Relaxed crystal structures

Cu2InO4 (I41/a), relaxed in r2SCAN+rVV10:
{"group": "I4_1/a", "origin": 2, "cell": {"a": 5.482, "c": 9.505}, "sites": [["Cu", "8c", 0, 0, 0], ["In", "4b", 0, 0.25, 0.625], ["O", "16f", 0.1545, 0.049, 0.8252]]}

InMoO4 (Cmmm), relaxed in r2SCAN+rVV10:
{"group": "Cmmm", "cell": {"a": 6.633, "b": 6.757, "c": 3.198}, "sites": [["In", "2a", 0, 0, 0], ["Mo", "2c", 0.5, 0, 0.5], ["O", "4h", 0.2157, 0, 0.5], ["O", "4i", 0, 0.3165, 0]]}

InMoO4 (P2/c), relaxed in r2SCAN+rVV10:
{"group": "P2/c", "cell": {"a": 4.861, "b": 5.751, "c": 5.041, "beta": 91.65}, "sites": [["In", "2f", 0.5, 0.6904, 0.25], ["Mo", "2e", 0, 0.18, 0.25], ["O", "4g", 0.2222, 0.9076, 0.4597], ["O", "4g", 0.2583, 0.3867, 0.3985]]}

InWO4 (Cmmm), relaxed in r2SCAN+rVV10:
{"group": "Cmmm", "cell": {"a": 6.624, "b": 6.729, "c": 3.228}, "sites": [["In", "2a", 0, 0, 0], ["W", "2c", 0.5, 0, 0.5], ["O", "4h", 0.2144, 0, 0.5], ["O", "4i", 0, 0.3182, 0]]}

InWO4 (P-1), relaxed in r2SCAN+rVV10:
{"group": "P-1", "cell": {"a": 4.883, "b": 5.694, "c": 5.12, "alpha": 92.06, "beta": 93.86, "gamma": 89.01}, "sites": [["In", "2i", 0.4894, 0.6602, 0.264], ["W", "2i", 0.0137, 0.136, 0.2187], ["O", "2i", 0.1993, 0.8953, 0.4281], ["O", "2i", 0.7535, 0.8757, 0.0749], ["O", "2i", 0.2631, 0.3693, 0.3867], ["O", "2i", 0.7551, 0.3567, 0.1098]]}

InWO4 (P-1), relaxed in PBEsol:
{"group": "P-1", "cell": {"a": 4.898, "b": 5.718, "c": 5.123, "alpha": 91.99, "beta": 93.77, "gamma": 89.26}, "sites": [["In", "2i", 0.4876, 0.6607, 0.2637], ["W", "2i", 0.0139, 0.1357, 0.2195], ["O", "2i", 0.1979, 0.8956, 0.4294], ["O", "2i", 0.7558, 0.8758, 0.0755], ["O", "2i", 0.2647, 0.368, 0.3863], ["O", "2i", 0.7567, 0.3553, 0.1115]]}
